Relaxed surfaces of C5Ta6B4 (C2/m)

Miller indices refer to the conventional cell with roughly a = 5.4 Å, b = 3.1 Å, c = 18.2 Å, beta = 91.7°. A slab's termination, or an adsorbate's site, needn't be the most stable one. Unless it was free, the lattice is the bulk crystal's, which may come from another functional.

A (001) slab (4 B, 5 C and 6 Ta atoms), relaxed in r2SCAN:
15
Lattice="3.1038 0 0 -1.5519 2.6887 0 0 0 31.4997" pbc="T T F"
B 1.552 0.884 7.531
B 0 1.78 7.553
Ta 1.552 2.675 9.195
C 1.552 0.883 10.49
Ta 0 1.78 11.741
C 1.552 2.678 13.058
Ta 1.552 0.89 14.44
C 0 0 15.75
Ta 0 1.799 17.059
C 0 0.01 18.441
Ta 1.552 0.909 19.758
C 0 1.806 21.009
Ta 0 0.013 22.305
B 1.552 0.909 23.947
B 0 1.805 23.969
